Tetragonal LiIn3As2S2 from first principles

LiIn3As2S2 was derived from AgIn3As2S2 (P-4m2; itself a constructed crystal) by replacing Ag by Li.

Method
The geometry is from PBEsol (GPAW, 550 eV cutoff) under symmetry constraints. Single-point runs followed with the hybrid HSE06 (VASP). Values from the machine-learned potential PET-MAD-S 1.6 and r2SCAN (VASP) follow a separate relaxation.

Computing times, on virtual CPUs of a shared Intel Xeon server
Method | k-points | One run
PBEsol (GPAW) | 6×6×2 | 72 s on 2 CPUs
r2SCAN (VASP) | 6×6×2 | not given
TPSSh (VASP) | 3×3×1 | not given
HSE06 (VASP) | 3×3×1 | not given
PET-MAD-S 1.6 | n/a | under 1 s on 1 CPU
One run is the wall time to compute the 8-atom cell from scratch, at fixed geometry with those k-points, plus any analysis of its bands, orbitals and charges, which differs between methods.

The formation energy's elemental references include the S8 molecule. A review of the runs doubts the bulk modulus from BEEF-vdW (VASP), as the result may have an error that comes from the set-up or the analysis.

Structure
The crystal is tetragonal (P-4m2). Its primitive cell in extended XYZ format, in Å:
8
Lattice="4.1869 0 0 0 4.1869 0 0 0 11.466" pbc="T T T"
S 0 2.093 10.226
S 2.093 0 1.24
As 0 2.093 4.181
As 2.093 0 7.285
Li 0 0 0
In 0 0 5.733
In 2.093 2.093 2.633
In 2.093 2.093 8.833

Li has 4 S at 2.43 Å.

Stability
At 0 K, PBEsol finds no imaginary vibration at the zone centre, though BEEF-vdW in the program VASP finds it unstable, with imaginary vibration at the zone centre (down to 108i cm⁻¹).

Properties
Band gap (eV): PBEsol gives 0.33, HSE06 gives 1.26, r2SCAN gives 0.79
Formation energy (eV/atom): PBEsol gives −0.554, PET-MAD-S 1.6 gives −0.746, r2SCAN gives −0.745
Volume per atom (Å³): PBEsol gives 25.13, PET-MAD-S 1.6 gives 25.49, r2SCAN gives 25.50
Bulk modulus (GPa): PBEsol gives 46, PET-MAD-S 1.6 gives 47
Harmonic-mean electron mass (m_e): PBEsol gives 0.050, r2SCAN gives 0.092
Harmonic-mean hole mass (m_e): PBEsol gives 0.13, r2SCAN gives 0.23

In PBEsol the gap is direct; the valence edge is mainly As p and S p; the conduction edge is mainly In s and As s.